Relaxed structures: R-3 ZnSnF6(01-12) on Pnma YScO3(110)

2 cells of ZnSnF6(01-12) on 1 of YScO3(110), with [01-1-1] along [001]; the film is strained by −1.2% and −2.6% in the plane and +0.5% along its normal. The learned potential PET-MAD placed the film on the substrate, for up to three pairs of terminations. DFT then relaxed up to 6 Å on each side of the interface, with the rest of the substrate held and the rest of the film rigid, and the same atoms of each slab alone.

The interface (60 F, 48 O, 16 Sc, 10 Sn, 16 Y and 10 Zn atoms), relaxed in r2SCAN+rVV10:
160
Lattice="5.4169 0 0 0 9.7409 0 0 0 50.4" pbc="T T F"
Y 5.351 0.507 6.665
O 3.27 0.289 6.832
O 0.87 8.279 6.752
O 4.695 2.626 7.166
Sc 2.883 2.087 7.833
Sc 0.089 6.872 7.863
O 1.099 0.922 8.422
Y 2.494 8.783 8.54
O 2.053 3.748 8.618
O 4.571 5.413 8.946
O 1.664 6.723 8.998
O 4.662 8.279 9.059
Y 5.416 3.352 9.151
O 3.737 1.365 9.49
Sc 2.766 5.18 9.92
Sc 0 0.304 10.137
O 1.646 8.969 10.639
Y 0.113 6.918 10.923
O 0.691 2.084 10.962
O 3.753 3.736 11.141
O 1.099 4.944 11.251
O 3.413 6.603 11.446
Y 2.809 1.744 11.512
O 4.366 9.477 11.784
Sc 0 3.511 12.341
Sc 2.708 8.382 12.341
O 1.025 7.305 12.921
O 2.006 0.429 13.234
Y 2.606 5.322 13.203
O 4.392 2.051 13.451
O 1.683 3.296 13.545
Y 5.314 0.025 13.792
O 4.715 4.917 13.762
O 3.734 7.782 14.074
Sc 2.708 1.835 14.655
Sc 0 6.705 14.655
O 1.683 5.629 15.235
Y 0.102 3.646 15.517
O 0.702 8.494 15.548
O 3.734 0.374 15.765
O 1.025 1.619 15.859
O 3.41 3.241 16.076
Y 2.811 8.089 16.106
O 4.392 6.106 16.388
Sc 0 0.159 16.969
Sc 2.708 5.029 16.969
O 1.025 3.952 17.549
Y 2.606 1.969 17.831
O 2.006 6.817 17.862
O 4.392 8.439 18.079
O 1.683 9.684 18.173
O 4.715 1.565 18.39
Y 5.314 6.413 18.42
O 3.734 4.43 18.702
Sc 0 3.353 19.283
Sc 2.708 8.223 19.283
O 1.672 2.282 19.86
Y 0.107 0.268 20.133
O 0.711 5.116 20.176
O 3.807 6.777 20.373
O 1.057 8.005 20.504
Y 2.83 4.785 20.73
O 3.393 9.662 20.66
O 4.35 2.795 21.007
Sc 2.704 1.677 21.523
Sc 0.057 6.478 21.694
O 0.974 0.748 22.168
Y 2.698 8.286 22.371
O 1.906 6.22 22.57
O 1.985 3.396 22.694
O 4.374 4.962 22.657
O 4.755 7.925 22.926
Y 5.239 2.939 23.075
O 3.894 1.117 23.191
Sc 2.752 4.87 23.82
Sc 0.114 9.511 23.799
O 1.955 9.041 24.249
Y 2.813 1.254 25
O 3.699 3.482 24.988
O 0.56 1.463 25.114
F 1.226 5.136 25.356
F 4.272 9.284 25.541
F 4.547 6.688 26.415
F 1.848 7.476 26.499
F 1.726 2.794 26.876
Zn 3.505 3.757 26.891
F 4.019 1.773 27.029
F 2.216 0.195 27.136
Sn 0.482 1.214 27.101
Sn 0.82 5.95 27.142
Zn 3.546 8.322 27.127
F 5.223 4.365 27.683
F 2.557 5.265 27.757
F 5.175 9.259 27.866
F 0.46 6.763 28.893
F 0.545 1.858 28.957
F 3.26 3.029 29.02
F 3.157 7.803 28.998
F 3.941 0.401 30.245
F 1.257 4.489 30.248
F 3.937 5.326 30.311
F 1.27 9.339 30.26
Zn 0.255 1.235 30.836
Sn 2.968 3.679 30.82
Zn 0.261 6.1 30.834
Sn 2.968 8.542 30.835
F 1.981 2.065 31.389
F 4.662 2.852 31.402
F 1.981 6.936 31.389
F 4.662 7.722 31.402
F 2.726 4.407 32.647
F 2.726 9.278 32.647
F 0.04 0.511 32.704
F 0.04 5.381 32.704
F 3.52 2.064 33.944
F 3.52 6.934 33.944
F 0.786 2.85 33.962
F 0.786 7.72 33.962
Sn 5.216 1.24 34.527
Zn 2.509 3.676 34.526
Sn 5.216 6.111 34.527
Zn 2.509 8.546 34.526
F 1.496 0.417 35.104
F 4.232 4.501 35.091
F 1.496 5.287 35.104
F 4.232 9.371 35.091
F 4.977 1.972 36.349
F 4.977 6.842 36.349
F 2.291 2.946 36.406
F 2.291 7.817 36.406
F 0.354 4.499 37.647
F 0.354 9.369 37.647
F 3.037 0.415 37.664
F 3.037 5.285 37.664
Zn 4.76 1.241 38.228
Sn 2.05 3.676 38.229
Zn 4.76 6.111 38.228
Sn 2.05 8.546 38.229
F 1.052 2.079 38.804
F 3.748 2.863 38.813
F 1.052 6.949 38.804
F 3.748 7.733 38.813
F 1.802 4.478 40.007
F 1.802 9.349 40.007
F 4.505 0.559 40.177
F 4.505 5.43 40.177
F 2.556 2.061 41.404
F 5.337 2.811 41.41
F 2.556 6.932 41.404
F 5.337 7.682 41.41
Zn 1.59 3.718 41.827
Zn 1.59 8.589 41.827
Sn 4.273 1.239 42.038
Sn 4.273 6.109 42.038
F 3.245 4.471 42.513
F 3.245 9.341 42.513
F 0.547 0.321 42.577
F 0.547 5.191 42.577
F 4.066 1.997 43.767
F 4.066 6.867 43.767

The strained slab of R-3 ZnSnF6(01-12) alone (60 F, 10 Sn and 10 Zn atoms), relaxed in r2SCAN+rVV10:
80
Lattice="5.4169 0 0 0 9.7409 0 0 0 32" pbc="T T F"
F 0.974 0.501 6.764
F 0.974 5.371 6.764
F 4.495 2.185 7.965
F 1.793 2.9 8.038
F 4.494 7.055 7.964
F 1.794 7.769 8.038
Sn 0.765 1.26 8.486
Sn 0.765 6.13 8.486
Zn 3.448 3.641 8.747
Zn 3.448 8.511 8.747
F 2.475 0.441 9.122
F 5.122 4.567 9.119
F 2.474 5.311 9.122
F 5.122 9.438 9.119
F 0.528 1.945 10.344
F 0.529 6.814 10.344
F 3.229 2.883 10.555
F 3.229 7.753 10.554
F 3.977 0.403 11.741
F 1.293 4.492 11.729
F 3.977 5.273 11.741
F 1.293 9.363 11.729
Zn 0.282 1.26 12.26
Sn 2.982 3.684 12.336
Zn 0.282 6.131 12.26
Sn 2.982 8.555 12.336
F 1.997 2.072 12.877
F 4.678 2.859 12.889
F 1.997 6.943 12.877
F 4.678 7.729 12.889
F 2.742 4.414 14.134
F 2.742 9.284 14.134
F 0.057 0.518 14.192
F 0.057 5.388 14.192
F 3.536 2.07 15.432
F 0.802 2.857 15.45
F 3.536 6.941 15.432
F 0.802 7.727 15.45
Sn 5.232 1.247 16.014
Zn 2.525 3.683 16.014
Sn 5.232 6.118 16.014
Zn 2.525 8.553 16.014
F 1.512 0.423 16.592
F 4.248 4.507 16.579
F 1.512 5.294 16.592
F 4.248 9.378 16.579
F 4.993 1.979 17.837
F 4.993 6.849 17.837
F 2.307 2.953 17.894
F 2.307 7.823 17.894
F 0.37 4.506 19.134
F 0.37 9.376 19.134
F 3.053 0.421 19.152
F 3.053 5.292 19.152
Zn 4.776 1.248 19.716
Sn 2.066 3.683 19.717
Zn 4.776 6.118 19.716
Sn 2.066 8.553 19.717
F 1.069 2.085 20.292
F 3.764 2.87 20.301
F 1.069 6.956 20.292
F 3.764 7.74 20.301
F 1.818 4.485 21.495
F 1.818 9.355 21.495
F 4.522 0.566 21.665
F 4.522 5.437 21.665
F 2.572 2.068 22.891
F 5.353 2.818 22.898
F 2.572 6.939 22.891
F 5.353 7.688 22.898
Zn 1.607 3.725 23.315
Zn 1.607 8.596 23.315
Sn 4.29 1.246 23.525
Sn 4.29 6.116 23.525
F 3.261 4.478 24
F 3.261 9.348 24
F 0.563 0.327 24.064
F 0.563 5.198 24.064
F 4.082 2.003 25.255
F 4.082 6.874 25.255

The interface (60 F, 48 O, 16 Sc, 10 Sn, 16 Y and 10 Zn atoms), relaxed in r2SCAN+rVV10:
160
Lattice="5.4169 0 0 0 9.7409 0 0 0 51.2" pbc="T T F"
O 0.704 5.636 6.889
O 3.444 7.277 7.421
Y 2.659 5.24 7.455
O 3.901 3.228 7.6
Sc 5.254 6.801 8.139
Sc 2.573 2.067 8.418
O 1.339 0.5 8.638
O 1.793 3.787 9.108
Y 2.679 8.495 9.12
O 4.268 5.472 9.372
Y 5.088 3.46 9.534
O 1.553 6.61 9.473
O 4.783 8.318 9.635
O 3.813 1.438 9.841
Sc 0.12 0.326 10.397
Sc 2.597 5.182 10.571
O 1.699 8.982 11.132
O 0.749 2.133 11.288
Y 0.076 7.031 11.366
O 3.719 3.709 11.578
O 1.009 5.007 11.808
Y 2.847 1.656 11.949
O 3.377 6.596 11.915
O 4.395 9.485 12.198
Sc 0 3.511 12.807
Sc 2.708 8.382 12.807
O 1.025 7.305 13.387
O 2.006 0.429 13.7
Y 2.606 5.322 13.669
O 4.392 2.051 13.917
O 1.683 3.296 14.011
O 4.715 4.917 14.228
Y 5.314 0.025 14.258
O 3.734 7.782 14.541
Sc 2.708 1.835 15.121
Sc 0 6.705 15.121
O 1.683 5.629 15.701
Y 0.102 3.646 15.983
O 0.702 8.494 16.014
O 3.734 0.374 16.231
O 1.025 1.619 16.325
O 3.41 3.241 16.542
Y 2.811 8.089 16.572
O 4.392 6.106 16.855
Sc 0 0.159 17.435
Sc 2.708 5.029 17.435
O 1.025 3.952 18.015
Y 2.606 1.969 18.297
O 2.006 6.817 18.328
O 4.392 8.439 18.545
O 1.683 9.684 18.639
O 4.715 1.565 18.856
Y 5.314 6.413 18.886
O 3.734 4.43 19.169
Sc 0 3.353 19.749
Sc 2.708 8.223 19.749
O 1.641 2.225 20.325
Y 0.107 0.312 20.633
O 0.705 5.166 20.651
O 3.76 6.774 20.837
O 1.04 8.037 21.023
Y 2.835 4.743 21.183
O 3.407 9.594 21.16
O 4.368 2.821 21.422
Sc 2.746 1.691 22.065
Sc 5.398 6.541 22.059
O 1.142 0.532 22.776
O 1.98 3.466 22.877
Y 2.539 8.406 22.985
O 4.337 5.088 23.062
O 1.648 6.387 23.363
O 3.989 1.151 23.506
Y 5.292 3.131 23.458
O 4.628 7.926 23.59
Sc 5.301 9.677 24.279
Sc 2.699 4.755 24.392
F 3.787 3.236 25.022
Y 0.28 6.596 25.244
O 1.306 8.672 25.304
O 0.984 4.476 25.41
O 3.658 5.917 25.749
F 4.327 0.511 26.02
F 2.043 2.01 26.941
F 4.682 7.824 27.063
F 4.689 2.941 27.231
F 1.701 6.922 27.226
Zn 1.006 3.818 27.277
Zn 1.042 8.875 27.306
Sn 3.733 1.337 27.734
Sn 3.533 6.207 27.672
F 5.285 5.382 28.043
F 2.753 9.421 28.117
F 2.615 4.533 28.165
F 0.046 0.547 28.287
F 0.735 3.129 29.415
F 3.409 7.008 29.428
F 0.733 8.021 29.413
F 3.365 2.118 29.47
F 1.46 0.569 30.732
F 4.198 4.642 30.679
F 1.463 5.439 30.708
F 4.184 9.498 30.691
Sn 0.484 3.811 31.238
Sn 0.48 8.682 31.239
Zn 3.184 1.365 31.322
Zn 3.186 6.242 31.305
F 4.91 2.207 31.821
F 2.174 2.993 31.834
F 4.91 7.077 31.821
F 2.174 7.863 31.834
F 2.97 0.652 33.137
F 0.239 4.548 33.079
F 2.97 5.522 33.137
F 0.239 9.419 33.079
F 1.032 2.205 34.377
F 3.716 2.991 34.395
F 1.032 7.075 34.377
F 3.716 7.862 34.395
Sn 2.729 1.382 34.959
Zn 0.021 3.817 34.959
Sn 2.729 6.252 34.959
Zn 0.021 8.688 34.959
F 4.425 0.558 35.536
F 1.744 4.642 35.523
F 4.425 5.428 35.536
F 1.744 9.512 35.523
F 2.49 2.113 36.781
F 5.221 3.087 36.839
F 2.49 6.984 36.781
F 5.221 7.958 36.839
F 0.55 0.556 38.097
F 3.283 4.64 38.079
F 0.55 5.426 38.097
F 3.283 9.511 38.079
Zn 2.272 1.382 38.661
Sn 4.98 3.817 38.661
Zn 2.272 6.252 38.661
Sn 4.98 8.687 38.661
F 3.982 2.22 39.236
F 1.26 3.004 39.245
F 3.982 7.09 39.236
F 1.26 7.875 39.245
F 4.731 4.619 40.44
F 4.731 9.49 40.44
F 2.018 0.701 40.61
F 2.018 5.571 40.61
F 0.068 2.203 41.836
F 2.849 2.952 41.843
F 0.068 7.073 41.836
F 2.849 7.823 41.843
Zn 4.52 3.86 42.26
Zn 4.52 8.73 42.26
Sn 1.786 1.38 42.47
Sn 1.786 6.251 42.47
F 0.757 4.612 42.945
F 0.757 9.483 42.945
F 3.476 0.462 43.009
F 3.476 5.332 43.009
F 1.578 2.138 44.2
F 1.578 7.008 44.2
